Relaxed crystal structures

GaVO3 (P63/mmc), relaxed in HSE06:
{"group": "P6_3/mmc", "cell": {"a": 3.201, "c": 11.64}, "sites": [["Ga", "2c", "1/3", "2/3", 0.25], ["V", "2a", 0, 0, 0], ["O", "2b", 0, 0, 0.25], ["O", "4f", "1/3", "2/3", 0.0802]]}

Fe3GaO6 (Pna21), relaxed in HSE06:
{"group": "Pna2_1", "cell": {"a": 5.073, "b": 8.779, "c": 9.461}, "sites": [["Ga", "4a", 0.1759, 0.1523, 0], ["Fe", "4a", 0.1954, 0.1513, 0.5829], ["Fe", "4a", 0.682, 0.0349, 0.7954], ["Fe", "4a", 0.8037, 0.1596, 0.3076], ["O", "4a", 0.9763, 0.3253, 0.4266], ["O", "4a", 0.5152, 0.4888, 0.4329], ["O", "4a", 0.6523, 0.9964, 0.2009], ["O", "4a", 0.1526, 0.1594, 0.1959], ["O", "4a", 0.8478, 0.1692, 0.6713], ["O", "4a", 0.5161, 0.17, 0.9389]]}

Fe2GaO4 (P4122), relaxed in HSE06:
{"group": "P4_122", "cell": {"a": 5.93, "c": 8.388}, "sites": [["Fe", "4a", 0, 0.2398, 0], ["Ga", "4b", 0.5, 0.2441, 0], ["Fe", "4c", 0.2574, 0.2574, 0.375], ["O", "8d", 0.9899, 0.263, 0.2547], ["O", "8d", 0.516, 0.261, 0.2369]]}

Fe3GaO6 (R3), relaxed in HSE06:
{"group": "R3", "cell": {"a": 5.027, "c": 13.666}, "sites": [["Ga", "3a", 0, 0, 0.355], ["Fe", "3a", 0, 0, 0.1444], ["Fe", "3a", 0, 0, 0.6459], ["Fe", "3a", 0, 0, 0.8569], ["O", "9b", 0.3035, -0.0001, 0.2515], ["O", "9b", 0.6954, 0.004, 0.75]]}

FeGa2Ru3O12 (Cmm2), relaxed in HSE06:
{"group": "Cmm2", "cell": {"a": 6.386, "b": 6.313, "c": 8.945}, "sites": [["Ga", "2a", 0, 0, 0], ["Fe", "2a", 0, 0, 0.3277], ["Ru", "2a", 0, 0, 0.658], ["Ga", "2b", 0, 0.5, 0.4926], ["Ru", "2b", 0, 0.5, 0.1696], ["Ru", "2b", 0, 0.5, 0.8275], ["O", "4d", 0.3133, 0, -0.0025], ["O", "4d", 0.2968, 0, 0.3254], ["O", "4d", 0.3043, 0, 0.665], ["O", "4e", 0, 0.1929, 0.1678], ["O", "4e", 0, 0.1904, 0.488], ["O", "4e", 0, 0.1945, 0.8306]]}

Sr2GaRuO6 (Pm-3m), relaxed in HSE06:
{"group": "Pm-3m", "cell": {"a": 7.797}, "sites": [["Sr", "8g", 0.2617, 0.2617, 0.2617], ["Ru", "1a", 0, 0, 0], ["Ru", "3d", 0.5, 0, 0], ["Ga", "3c", 0, 0.5, 0.5], ["Ga", "1b", 0.5, 0.5, 0.5], ["O", "6e", 0.2471, 0, 0], ["O", "12h", 0.2441, 0.5, 0], ["O", "6f", 0.2453, 0.5, 0.5]]}

SrLaGaTcO6 (P-43m), relaxed in HSE06:
{"group": "P-43m", "cell": {"a": 7.836}, "sites": [["La", "4e", 0.2634, 0.2634, 0.2634], ["Sr", "4e", 0.7473, 0.7473, 0.7473], ["Tc", "1a", 0, 0, 0], ["Tc", "3d", 0.5, 0, 0], ["Ga", "3c", 0, 0.5, 0.5], ["Ga", "1b", 0.5, 0.5, 0.5], ["O", "6f", 0.25, 0, 0], ["O", "12h", 0.252, 0.5, 0], ["O", "6g", 0.25, 0.5, 0.5]]}

SrLaGaReO6 (R3), relaxed in HSE06:
{"group": "R3", "cell": {"a": 11.154, "c": 13.479}, "sites": [["La", "3a", 0, 0, 0.262], ["La", "9b", 0.3502, 0.1763, 0.9177], ["Sr", "3a", 0, 0, 0.7509], ["Sr", "9b", 0.6543, 0.8264, 0.0883], ["Re", "3a", 0, 0, 0.0043], ["Re", "9b", 0.333, 0.1675, 0.1703], ["Ga", "9b", 0.6665, 0.8325, 0.3374], ["Ga", "3a", 0, 0, 0.5039], ["O", "9b", 0.1656, 0.1181, 0.088], ["O", "9b", 0.5003, 0.2094, 0.2531], ["O", "9b", 0.0077, 0.2208, 0.2474], ["O", "9b", 0.3223, 0.4372, 0.4294], ["O", "9b", -0.0054, 0.7147, 0.2625], ["O", "9b", 0.3436, 0.9475, 0.4095], ["O", "9b", 0.8319, 0.9281, 0.4208], ["O", "9b", 0.1677, 0.0668, 0.5872]]}

BaLaGaReO6 (P-43m), relaxed in HSE06:
{"group": "P-43m", "cell": {"a": 7.937}, "sites": [["La", "4e", 0.2663, 0.2663, 0.2663], ["Ba", "4e", 0.7493, 0.7493, 0.7493], ["Re", "1a", 0, 0, 0], ["Re", "3d", 0.5, 0, 0], ["Ga", "3c", 0, 0.5, 0.5], ["Ga", "1b", 0.5, 0.5, 0.5], ["O", "6f", 0.2502, 0, 0], ["O", "12h", 0.2529, 0.5, 0], ["O", "6g", 0.2505, 0.5, 0.5]]}

BaLaGaTcO6 (R3), relaxed in HSE06:
{"group": "R3", "cell": {"a": 11.223, "c": 13.675}, "sites": [["La", "3a", 0, 0, 0.266], ["La", "9b", 0.3506, 0.1774, 0.917], ["Ba", "3a", 0, 0, 0.7531], ["Ba", "9b", 0.6619, 0.8304, 0.0879], ["Tc", "3a", 0, 0, 0.0045], ["Tc", "9b", 0.3331, 0.1674, 0.1705], ["Ga", "9b", 0.6668, 0.8325, 0.3375], ["Ga", "3a", 0, 0, 0.5044], ["O", "9b", 0.1658, 0.1031, 0.0877], ["O", "9b", 0.5002, 0.2141, 0.2539], ["O", "9b", 0.0025, 0.221, 0.2516], ["O", "9b", 0.3257, 0.4268, 0.4276], ["O", "9b", -0.0022, 0.7196, 0.2581], ["O", "9b", 0.3423, 0.9346, 0.4128], ["O", "9b", 0.8319, 0.9232, 0.4214], ["O", "9b", 0.1676, 0.0668, 0.5878]]}

Sr2GaOsO6 (R-3), relaxed in HSE06:
{"group": "R-3", "cell": {"a": 11.061, "c": 13.494}, "sites": [["Sr", "6c", 0, 0, 0.2622], ["Sr", "18f", 0.3534, 0.1771, 0.9126], ["Os", "3a", 0, 0, 0], ["Os", "9d", 0.5, 0, 0.5], ["Ga", "9e", 0.5, 0, 0], ["Ga", "3b", 0, 0, 0.5], ["O", "18f", 0.1647, 0.1108, 0.0832], ["O", "18f", 1.0038, 0.235, 0.2413], ["O", "18f", 0.9889, 0.7278, 0.2562], ["O", "18f", 0.8303, 0.9189, 0.4153]]}

Ba4Fe5Ga3O16 (P1), relaxed in HSE06:
{"group": "P1", "cell": {"a": 10.418, "b": 5.386, "c": 8.497, "alpha": 89.99, "beta": 114.08, "gamma": 90.05}, "sites": [["Ba", "1a", 0.2614, 0.25, 0.1307], ["Ba", "1a", 0.7463, 0.749, 0.8732], ["Ba", "1a", 0.2429, 0.2195, 0.6212], ["Ba", "1a", 0.7651, 0.7183, 0.3819], ["Fe", "1a", 0.0911, 0.7275, 0.3288], ["Ga", "1a", 0.0903, 0.7285, 0.7635], ["Ga", "1a", 0.9161, 0.2265, 0.2421], ["Ga", "1a", 0.9176, 0.228, 0.6753], ["Fe", "1a", 0.4241, 0.7449, 0.5044], ["Fe", "1a", 0.4228, 0.7451, 0.9191], ["Fe", "1a", 0.5841, 0.2452, 0.0849], ["Fe", "1a", 0.585, 0.2444, 0.5005], ["O", "1a", 0.0775, 0.392, 0.2633], ["O", "1a", 0.0772, 0.3993, 0.8146], ["O", "1a", 0.9274, 0.8984, 0.1879], ["O", "1a", 0.931, 0.8999, 0.7425], ["O", "1a", 0.2567, 0.8688, 0.3373], ["O", "1a", 0.2537, 0.8708, 0.9187], ["O", "1a", 0.7536, 0.3729, 0.0878], ["O", "1a", 0.7546, 0.3709, 0.6678], ["O", "1a", 0.4247, 0.399, 0.4991], ["O", "1a", 0.4235, 0.3998, 0.9259], ["O", "1a", 0.5832, 0.9, 0.0778], ["O", "1a", 0.5854, 0.8991, 0.5079], ["O", "1a", 0.1032, 0.7403, 0.5527], ["O", "1a", 0.9028, 0.2394, 0.4518], ["O", "1a", 0.4356, 0.8403, 0.718], ["O", "1a", 0.57, 0.3394, 0.2854]]}

Fe3GaO6 (P3), relaxed in HSE06:
{"group": "P3", "cell": {"a": 5.025, "c": 13.66}, "sites": [["Ga", "1a", 0, 0, 0.355], ["Ga", "1c", "2/3", "1/3", 0.1897], ["Ga", "1b", "1/3", "2/3", 0.5196], ["Fe", "1a", 0, 0, 0.1458], ["Fe", "1a", 0, 0, 0.6426], ["Fe", "1a", 0, 0, 0.8552], ["Fe", "1c", "2/3", "1/3", 0.4775], ["Fe", "1c", "2/3", "1/3", 0.6882], ["Fe", "1c", "2/3", "1/3", 0.979], ["Fe", "1b", "1/3", "2/3", 0.8111], ["Fe", "1b", "1/3", "2/3", 0.0231], ["Fe", "1b", "1/3", "2/3", 0.3113], ["O", "3d", 0.3065, 0.0051, 0.2512], ["O", "3d", 0.6941, 0.0001, 0.7496], ["O", "3d", 0.975, 0.3368, 0.5815], ["O", "3d", 0.3636, 0.3343, 0.0856], ["O", "3d", 0.6397, 0.6674, 0.9175], ["O", "3d", 0.0314, 0.6709, 0.4164]]}

Fe3GaO6 (P-1), relaxed in HSE06:
{"group": "P-1", "cell": {"a": 6.433, "b": 6.139, "c": 5.878, "alpha": 90.03, "beta": 103.46, "gamma": 76.26}, "sites": [["Ga", "2i", 0.1795, 0.9554, 0.7925], ["Fe", "2i", 0.1805, 0.4549, 0.7916], ["Fe", "2i", 0.6845, 0.8277, 0.6873], ["Fe", "2i", 0.684, 0.3289, 0.6849], ["O", "2i", 0.3213, 0.9196, 0.1057], ["O", "2i", 0.3201, 0.4209, 0.1057], ["O", "2i", 0.3467, 0.9146, 0.5698], ["O", "2i", 0.3478, 0.4125, 0.5653], ["O", "2i", 0.9925, 0.7534, 0.2574], ["O", "2i", 0.9921, 0.2506, 0.2569]]}

Fe3GaO6 (C2/c), relaxed in HSE06:
{"group": "C2/c", "cell": {"a": 8.372, "b": 8.35, "c": 13.128, "beta": 110.16}, "sites": [["Ga", "8f", 0.6586, 0.1104, 0.0851], ["Fe", "4e", 0, 0.8689, 0.25], ["Fe", "4c", 0.25, 0.25, 0], ["Fe", "8f", 0.3174, -0.0139, 0.158], ["Fe", "8f", 0.069, 0.2321, 0.1547], ["O", "8f", 0.3203, 0.2335, 0.1637], ["O", "8f", 0.5964, 0.5024, 0.1757], ["O", "8f", 0.8372, 0.2459, 0.1685], ["O", "8f", 0.5753, 0.9818, 0.174], ["O", "8f", 0.7402, 0.989, 0.9969], ["O", "8f", 0.489, 0.2414, 0.9982]]}
